Relaxed structures: Fm-3m KCl(100) on P3121 Te(10-10)

6 cells of KCl(100) on 4 of Te(10-10), with [001] along [0001]; the film is strained by −4.6% and −4.7% in the plane and +0.8% along its normal. The learned potential PET-MAD placed the film on the substrate, for up to three pairs of terminations. DFT then relaxed up to 6 Å on each side of the interface, with the rest of the substrate held and the rest of the film rigid, and the same atoms of each slab alone.

The interface (36 Cl, 36 K and 72 Te atoms), relaxed in r2SCAN+rVV10:
144
Lattice="0 5.9503 0 -17.8663 0 0 0 0 53.76" pbc="T T F"
Te -15.118 5.838 6.687
Te -10.651 5.838 6.687
Te -6.184 5.838 6.687
Te -1.718 5.838 6.687
Te -16.798 1.902 7.6
Te -12.331 1.902 7.6
Te -7.864 1.902 7.6
Te -3.398 1.902 7.6
Te -15.049 3.876 8.712
Te -10.583 3.876 8.712
Te -6.116 3.876 8.712
Te -1.65 3.876 8.712
Te -17.294 5.936 10.608
Te -12.827 5.936 10.608
Te -8.361 5.936 10.608
Te -3.894 5.936 10.608
Te -14.585 1.983 11.621
Te -10.118 1.983 11.621
Te -5.651 1.983 11.621
Te -1.185 1.983 11.621
Te -17.274 3.967 12.647
Te -12.807 3.967 12.647
Te -8.341 3.967 12.647
Te -3.874 3.967 12.647
Te -15.041 0 14.463
Te -10.574 0 14.463
Te -6.107 0 14.463
Te -1.641 0 14.463
Te -16.818 1.983 15.489
Te -12.351 1.983 15.489
Te -7.885 1.983 15.489
Te -3.418 1.983 15.489
Te -15.041 3.967 16.515
Te -10.574 3.967 16.515
Te -6.107 3.967 16.515
Te -1.641 3.967 16.515
Te -17.274 0 18.331
Te -12.807 0 18.331
Te -8.341 0 18.331
Te -3.874 0 18.331
Te -14.585 1.983 19.357
Te -10.118 1.983 19.357
Te -5.651 1.983 19.357
Te -1.185 1.983 19.357
Te -17.274 3.967 20.383
Te -12.807 3.967 20.383
Te -8.341 3.967 20.383
Te -3.874 3.967 20.383
Te -15.041 0 22.199
Te -10.574 0 22.199
Te -6.107 0 22.199
Te -1.641 0 22.199
Te -16.818 1.983 23.225
Te -12.351 1.983 23.225
Te -7.885 1.983 23.225
Te -3.418 1.983 23.225
Te -10.607 3.976 24.248
Te -6.113 3.972 24.237
Te -1.651 3.975 24.24
Te -15.078 3.985 24.253
Te -8.401 0.027 26.048
Te -12.874 0.067 26.122
Te -3.896 0.06 26.12
Te -17.307 0.1 26.168
Te -10.16 1.994 27.149
Te -5.723 2.026 27.116
Te -14.592 2.054 27.249
Te -1.212 2.071 27.244
Te -8.387 3.987 28.018
Te -12.822 4.056 28.117
Te -4.146 4.093 28.144
Te -17.413 4.115 28.192
K -6.263 5.911 31.099
K -15.181 2.887 31.244
Cl -12.204 2.879 31.331
Cl -6.251 2.933 31.266
Cl -15.213 5.863 31.261
Cl -3.284 5.905 31.295
K -0.321 5.883 31.343
K -9.234 2.947 31.441
Cl -0.289 2.892 31.392
K -12.222 5.869 31.356
Cl -9.242 5.932 31.362
K -3.264 2.918 31.467
Cl -15.185 2.916 34.423
K -6.26 2.935 34.445
K -15.199 5.891 34.437
Cl -6.256 5.91 34.376
K -12.218 2.914 34.495
Cl -9.241 2.941 34.512
Cl -3.274 2.933 34.518
K -0.288 2.921 34.514
Cl -12.214 5.889 34.465
K -9.226 5.916 34.486
K -3.293 5.908 34.473
Cl -0.315 5.896 34.466
K -15.194 2.931 37.62
Cl -12.216 2.931 37.62
K -9.238 2.931 37.62
Cl -6.261 2.931 37.62
K -3.283 2.931 37.62
Cl -0.305 2.931 37.62
Cl -15.194 5.906 37.62
K -12.216 5.906 37.62
Cl -9.238 5.906 37.62
K -6.261 5.906 37.62
Cl -3.283 5.906 37.62
K -0.305 5.906 37.62
Cl -15.194 2.931 40.766
K -12.216 2.931 40.766
Cl -9.238 2.931 40.766
K -6.261 2.931 40.766
Cl -3.283 2.931 40.766
K -0.305 2.931 40.766
K -15.194 5.906 40.766
Cl -12.216 5.906 40.766
K -9.238 5.906 40.766
Cl -6.261 5.906 40.766
K -3.283 5.906 40.766
Cl -0.305 5.906 40.766
K -15.184 2.937 43.916
Cl -12.208 2.937 43.916
K -9.229 2.937 43.916
Cl -6.253 2.937 43.916
K -3.273 2.937 43.916
Cl -0.297 2.937 43.916
Cl -15.186 5.912 43.916
K -12.207 5.913 43.916
Cl -9.23 5.912 43.916
K -6.251 5.913 43.916
Cl -3.275 5.912 43.916
K -0.296 5.913 43.916
K -12.212 2.935 47.043
K -6.257 2.935 47.043
K -0.301 2.935 47.043
K -15.19 5.911 47.043
K -9.235 5.911 47.043
K -3.279 5.911 47.043
Cl -15.19 2.936 47.067
Cl -9.235 2.936 47.067
Cl -3.279 2.936 47.067
Cl -12.212 5.911 47.067
Cl -6.257 5.911 47.067
Cl -0.301 5.911 47.067

The strained slab of Fm-3m KCl(100) alone (36 Cl and 36 K atoms), relaxed in r2SCAN+rVV10:
72
Lattice="0 5.9503 0 -17.8663 0 0 0 0 28.8" pbc="T T F"
Cl -12.202 2.94 6.537
Cl -6.246 2.944 6.534
Cl -0.291 2.948 6.527
Cl -15.178 5.926 6.531
Cl -9.225 5.918 6.533
Cl -3.269 5.915 6.525
K -9.223 2.943 6.569
K -3.266 2.939 6.557
K -15.18 2.953 6.558
K -12.201 5.917 6.554
K -6.247 5.918 6.552
K -0.289 5.924 6.55
Cl -15.19 2.946 9.681
K -12.214 2.941 9.675
Cl -9.23 2.944 9.689
Cl -3.274 2.936 9.681
K -0.298 2.945 9.676
K -6.253 2.95 9.681
K -15.182 5.92 9.677
Cl -12.207 5.916 9.68
K -9.228 5.919 9.683
Cl -6.253 5.925 9.679
K -3.272 5.911 9.676
Cl -0.296 5.919 9.679
K -15.195 2.94 12.828
Cl -12.217 2.94 12.828
K -9.239 2.94 12.828
Cl -6.262 2.94 12.828
K -3.284 2.94 12.828
Cl -0.306 2.94 12.828
Cl -15.195 5.915 12.828
K -12.217 5.915 12.828
Cl -9.239 5.915 12.828
K -6.262 5.915 12.828
Cl -3.284 5.915 12.828
K -0.306 5.915 12.828
Cl -15.195 2.94 15.974
K -12.217 2.94 15.974
Cl -9.239 2.94 15.974
K -6.262 2.94 15.974
Cl -3.284 2.94 15.974
K -0.306 2.94 15.974
K -15.195 5.915 15.974
Cl -12.217 5.915 15.974
K -9.239 5.915 15.974
Cl -6.262 5.915 15.974
K -3.284 5.915 15.974
Cl -0.306 5.915 15.974
K -15.186 2.946 19.124
Cl -12.209 2.946 19.124
K -9.23 2.946 19.124
Cl -6.254 2.946 19.124
K -3.275 2.946 19.124
Cl -0.298 2.946 19.124
Cl -15.187 5.921 19.124
K -12.208 5.922 19.124
Cl -9.232 5.921 19.124
K -6.253 5.922 19.124
Cl -3.276 5.921 19.124
K -0.297 5.922 19.124
Cl -15.191 2.945 22.275
K -12.214 2.945 22.251
Cl -9.236 2.945 22.275
K -6.258 2.945 22.251
Cl -3.28 2.945 22.275
K -0.303 2.945 22.251
K -15.191 5.92 22.251
Cl -12.214 5.92 22.275
K -9.236 5.92 22.251
Cl -6.258 5.92 22.275
K -3.28 5.92 22.251
Cl -0.303 5.92 22.275
